Relaxed structures: V10Ge7

In V10Ge7, one Ge atom in 14 (12-fold site) was replaced by In or Sb. All runs used one cell of 34 atoms, in which the atoms and the lattice relaxed.

V10Ge7 (P-31m), relaxed in PBEsol:
{"group": "P-31m", "cell": {"a": 7.318, "c": 4.986}, "sites": [["Ge", "1a", 0, 0, 0], ["Ge", "6k", 0, 0.3901, 0.7551], ["V", "2c", "1/3", "2/3", 0], ["V", "2d", "1/3", "2/3", 0.5], ["V", "6k", 0, 0.2645, 0.2729]]}

V10Ge7 (P-31m), relaxed in r2SCAN+SOC:
{"group": "P-31m", "cell": {"a": 7.357, "c": 5.015}, "sites": [["Ge", "1a", 0, 0, 0], ["Ge", "6k", 0, 0.3903, 0.7547], ["V", "2c", "1/3", "2/3", 0], ["V", "2d", "1/3", "2/3", 0.5], ["V", "6k", 0, 0.264, 0.2734]]}

V10Ge7 (P-31m), relaxed in HSEsol:
{"group": "P-31m", "cell": {"a": 7.267, "c": 4.935}, "sites": [["Ge", "1a", 0, 0, 0], ["Ge", "6k", 0, 0.3907, 0.7572], ["V", "2c", "1/3", "2/3", 0], ["V", "2d", "1/3", "2/3", 0.5], ["V", "6k", 0, 0.2626, 0.2771]]}

V10Ge7 (P-31m), relaxed in HSE06:
{"group": "P-31m", "cell": {"a": 7.324, "c": 4.975}, "sites": [["Ge", "1a", 0, 0, 0], ["Ge", "6k", 0, 0.3908, 0.7572], ["V", "2c", "1/3", "2/3", 0], ["V", "2d", "1/3", "2/3", 0.5], ["V", "6k", 0, 0.2623, 0.278]]}

In substituting for Ge (12-fold site) in V10Ge7 (P-31m), 1 in 14, relaxed in r2SCAN:
34
Lattice="7.3996 0 0.0224 -3.6998 6.4025 -0.0112 0.0307 0 10.0779" pbc="T T T"
V 3.729 2.144 0.01
V 0.029 4.258 -0.001
Ge 1.465 2.483 1.219
Ge -2.235 3.92 1.208
V 1.951 0 1.267
Ge 4.5 0 1.292
V 6.424 1.688 1.414
V 2.724 4.714 1.403
V 3.709 2.202 2.512
V 0.009 4.201 2.501
V 0.868 1.777 3.627
V 4.568 4.625 3.638
V 5.554 0 3.663
In 2.843 0 3.845
Ge 5.915 2.504 3.827
Ge 2.215 3.899 3.816
Ge 0.089 0 5.04
V 3.727 2.221 5.082
V 0.027 4.182 5.071
Ge 4.504 0 6.245
Ge 1.474 2.491 6.299
Ge -2.226 3.912 6.287
V 6.439 1.68 6.415
V 2.739 4.722 6.404
V 1.925 0 6.589
V 3.744 2.132 7.58
V 0.044 4.27 7.569
V 5.494 0 8.657
V 1.037 1.67 8.71
V -2.663 4.732 8.699
Ge -1.391 2.5 8.824
Ge 2.309 3.903 8.835
Ge 2.968 0 8.898
Ge 7.394 0 10.085

In substituting for Ge (12-fold site) in V10Ge7 (P-31m), 1 in 14, relaxed in PBEsol:
34
Lattice="7.3586 0 0.0201 -3.6793 6.3678 -0.01 0.0275 0 10.019" pbc="T T T"
Ge 1.452 2.47 1.212
Ge -2.227 3.898 1.202
V 1.943 0 1.263
Ge 4.482 0 1.276
V 6.386 1.685 1.394
V 2.707 4.683 1.384
V 3.687 2.186 2.496
V 0.007 4.182 2.486
V 5.519 0 3.645
V 0.869 1.768 3.612
V 4.549 4.599 3.622
In 2.828 0 3.821
Ge 5.885 2.487 3.801
Ge 2.206 3.88 3.791
Ge 0.087 0 5.014
V 0.025 4.161 5.04
V 3.705 2.206 5.05
Ge 4.487 0 6.212
Ge 1.462 2.473 6.261
Ge -2.217 3.895 6.251
V 6.401 1.676 6.373
V 2.722 4.692 6.363
V 1.929 0 6.532
V 3.719 2.121 7.534
V 0.04 4.247 7.524
V 5.448 0 8.624
V 1.026 1.67 8.667
V -2.653 4.698 8.657
Ge 2.937 0 8.841
Ge -1.387 2.483 8.774
Ge 2.292 3.885 8.784
Ge 7.352 0 10.024
V 3.732 2.131 10.027
V 0.053 4.237 10.017

In substituting for Ge (12-fold site) in V10Ge7 (P-31m), 1 in 14, relaxed in r2SCAN+SOC:
34
Lattice="7.3986 0 0.0212 -3.6993 6.4029 -0.0106 0.029 0 10.0781" pbc="T T T"
V 3.728 2.144 0.011
V 0.029 4.259 0
Ge 1.464 2.482 1.22
Ge -2.236 3.92 1.209
V 1.951 0 1.268
Ge 4.498 0 1.291
V 6.421 1.688 1.414
V 2.722 4.715 1.403
V 3.708 2.201 2.512
V 0.009 4.202 2.501
V 0.867 1.775 3.626
V 4.567 4.628 3.637
V 5.553 0 3.66
In 2.843 0 3.844
Ge 5.914 2.504 3.826
Ge 2.214 3.898 3.815
Ge 0.088 0 5.041
V 3.725 2.22 5.081
V 0.025 4.183 5.071
Ge 4.503 0 6.244
Ge 1.473 2.492 6.299
Ge -2.227 3.91 6.288
V 6.439 1.679 6.416
V 2.74 4.724 6.405
V 1.923 0 6.591
V 3.741 2.132 7.58
V 0.042 4.271 7.569
V 5.495 0 8.653
V 1.035 1.667 8.708
V -2.664 4.736 8.697
Ge -1.393 2.501 8.824
Ge 2.307 3.902 8.835
Ge 2.968 0 8.898
Ge 7.391 0 10.086

In substituting for Ge (12-fold site) in V10Ge7 (P-31m), 1 in 14, relaxed in HSE06 (doubtful: this method may have relaxed the cell to another structure than the given one):
34
Lattice="7.3616 0 0.0186 -3.6808 6.3472 -0.0093 0.0252 0 10.1027" pbc="T T T"
Ge 1.51 2.525 1.165
Ge -2.171 3.822 1.156
Ge 4.435 0 1.264
V 1.853 0 1.362
V -0.882 1.575 1.595
V 2.799 4.772 1.604
V 3.7 2.187 2.508
V 0.019 4.16 2.499
V 0.769 1.648 3.424
V 4.449 4.699 3.433
V 5.595 0 3.557
In 2.858 0 3.881
Ge 5.84 2.564 3.883
Ge 2.16 3.784 3.874
Ge 0.105 0 5.06
V 3.702 2.199 5.145
V 0.021 4.149 5.136
Ge 4.5 0 6.264
Ge -2.233 3.891 6.341
V -0.965 1.7 6.359
Ge 1.448 2.456 6.351
V 2.716 4.648 6.368
V 1.927 0 6.64
V 3.715 2.084 7.605
V 0.034 4.263 7.596
V 5.417 0 8.686
V 1.041 1.681 8.761
Ge -1.368 2.458 8.803
Ge 2.313 3.89 8.812
V -2.639 4.666 8.752
Ge 2.915 0 8.952
Ge 7.334 0 10.089
V 3.742 2.125 10.076
V 0.061 4.222 10.067

Sb substituting for Ge (12-fold site) in V10Ge7 (P-31m), 1 in 14, relaxed in r2SCAN:
34
Lattice="7.4113 0 0.0068 -3.7057 6.3966 -0.0034 0.0093 0 10.0718" pbc="T T T"
Ge 4.53 0 1.221
Ge 1.46 2.483 1.219
Ge -2.246 3.913 1.215
V 1.968 0 1.274
V -0.977 1.694 1.39
V 2.729 4.703 1.393
V 3.722 2.194 2.491
V 0.016 4.203 2.487
V 5.533 0 3.642
V 0.885 1.748 3.655
V 4.59 4.648 3.658
Sb 2.872 0 3.796
Ge 5.931 2.509 3.815
Ge 2.225 3.887 3.812
Ge 0.017 0 5.064
V 3.721 2.183 5.074
V 0.015 4.214 5.071
Ge 4.535 0 6.299
Ge 1.454 2.485 6.295
Ge -2.251 3.912 6.292
V 6.428 1.704 6.403
V 2.722 4.692 6.4
V 1.96 0 6.467
V 3.724 2.139 7.564
V 0.018 4.258 7.56
V 5.467 0 8.697
V 1.001 1.687 8.712
V -2.705 4.71 8.709
Ge 2.922 0 8.846
Ge -1.425 2.496 8.83
Ge 2.281 3.901 8.833
Ge 7.4 0 10.072
V 3.733 2.14 10.072
V 0.028 4.256 10.068

Sb substituting for Ge (12-fold site) in V10Ge7 (P-31m), 1 in 14, relaxed in PBEsol:
34
Lattice="7.3678 0 0.0083 -3.6839 6.3629 -0.0042 0.0114 0 10.0126" pbc="T T T"
Ge 4.507 0 1.214
Ge 1.449 2.47 1.212
Ge -2.235 3.893 1.207
V 1.957 0 1.271
V -0.973 1.689 1.376
V 2.711 4.674 1.38
V 3.7 2.178 2.476
V 0.016 4.185 2.472
V 5.5 0 3.625
V 0.886 1.738 3.635
V 4.57 4.625 3.639
Sb 2.858 0 3.777
Ge 5.899 2.494 3.793
Ge 2.215 3.869 3.789
Ge 0.021 0 5.034
V 3.699 2.171 5.044
V 0.015 4.192 5.04
Ge 4.511 0 6.259
Ge 1.446 2.472 6.257
Ge -2.238 3.891 6.253
V 1.951 0 6.431
V 6.392 1.695 6.367
V 2.708 4.668 6.363
V 3.703 2.126 7.52
V 0.019 4.237 7.516
V 5.434 0 8.647
V 0.998 1.679 8.664
V -2.686 4.684 8.66
Ge 2.905 0 8.797
Ge -1.415 2.482 8.779
Ge 2.269 3.881 8.783
Ge 7.357 0 10.016
V 3.711 2.128 10.013
V 0.027 4.235 10.008

Sb substituting for Ge (12-fold site) in V10Ge7 (P-31m), 1 in 14, relaxed in r2SCAN+SOC:
34
Lattice="7.4097 0 0.0068 -3.7049 6.3963 -0.0034 0.0093 0 10.0728" pbc="T T T"
Ge 4.53 0 1.221
Ge 1.459 2.483 1.219
Ge -2.246 3.913 1.216
V 1.968 0 1.274
V -0.976 1.693 1.391
V 2.729 4.703 1.395
V 3.721 2.193 2.491
V 0.016 4.204 2.488
V 5.532 0 3.64
V 0.884 1.75 3.655
V 4.589 4.647 3.658
Sb 2.87 0 3.795
Ge 5.93 2.509 3.816
Ge 2.225 3.887 3.813
Ge 0.017 0 5.061
V 3.72 2.182 5.075
V 0.015 4.214 5.072
Ge 4.533 0 6.301
Ge 1.454 2.486 6.297
Ge -2.251 3.91 6.293
V 6.428 1.701 6.404
V 2.724 4.695 6.4
V 1.955 0 6.47
V 3.723 2.138 7.565
V 0.018 4.258 7.561
V 5.468 0 8.698
V 1.002 1.686 8.713
V -2.703 4.711 8.71
Ge 2.922 0 8.846
Ge -1.424 2.495 8.829
Ge 2.281 3.901 8.833
Ge 7.398 0 10.073
V 3.732 2.14 10.073
V 0.027 4.256 10.069

Sb substituting for Ge (12-fold site) in V10Ge7 (P-31m), 1 in 14, relaxed in HSEsol:
34
Lattice="7.3227 0 0.0062 -3.6614 6.3121 -0.0031 0.0085 0 9.9125" pbc="T T T"
Ge 4.47 0 1.192
Ge 1.447 2.449 1.186
Ge -2.214 3.863 1.183
V 1.934 0 1.264
V -0.959 1.663 1.391
V 2.702 4.649 1.394
V 3.68 2.174 2.457
V 0.019 4.139 2.454
V 5.467 0 3.567
V 0.868 1.723 3.577
V 4.529 4.589 3.58
Sb 2.835 0 3.74
Ge 5.859 2.477 3.772
Ge 2.198 3.835 3.769
Ge 0.013 0 4.974
V 3.677 2.149 4.996
V 0.015 4.163 4.993
Ge 4.475 0 6.194
Ge 1.437 2.452 6.185
Ge -2.224 3.86 6.182
V 6.353 1.672 6.311
V 2.691 4.64 6.308
V 1.922 0 6.373
V 3.682 2.114 7.446
V 0.02 4.198 7.442
V 5.408 0 8.547
V 0.985 1.66 8.561
V -2.677 4.653 8.558
Ge 2.886 0 8.714
Ge -1.405 2.462 8.699
Ge 2.256 3.85 8.702
Ge 7.31 0 9.911
V 3.693 2.116 9.913
V 0.032 4.196 9.91

Sb substituting for Ge (12-fold site) in V10Ge7 (P-31m), 1 in 14, relaxed in HSE06:
34
Lattice="7.3817 0 0.0047 -3.6908 6.3611 -0.0023 0.0065 0 9.9977" pbc="T T T"
Ge 4.502 0 1.198
Ge 1.462 2.47 1.193
Ge -2.229 3.891 1.191
V 1.947 0 1.274
V -0.964 1.668 1.418
V 2.727 4.693 1.42
V 3.71 2.193 2.479
V 0.019 4.168 2.477
V 5.518 0 3.582
V 0.865 1.734 3.594
V 4.556 4.627 3.597
Sb 2.857 0 3.771
Ge 5.902 2.502 3.808
Ge 2.211 3.86 3.806
Ge 0.012 0 5.017
V 3.705 2.163 5.041
V 0.015 4.198 5.039
Ge 1.447 2.471 6.239
Ge -2.244 3.89 6.236
Ge 4.51 0 6.25
V 1.936 0 6.433
V 6.402 1.686 6.363
V 2.711 4.675 6.36
V 3.71 2.13 7.51
V 0.02 4.231 7.507
V 5.45 0 8.619
V 0.992 1.672 8.632
V -2.699 4.69 8.63
Ge 2.909 0 8.79
Ge -1.417 2.481 8.771
Ge 2.274 3.881 8.774
Ge 7.366 0 9.994
V 3.723 2.134 9.997
V 0.032 4.227 9.994
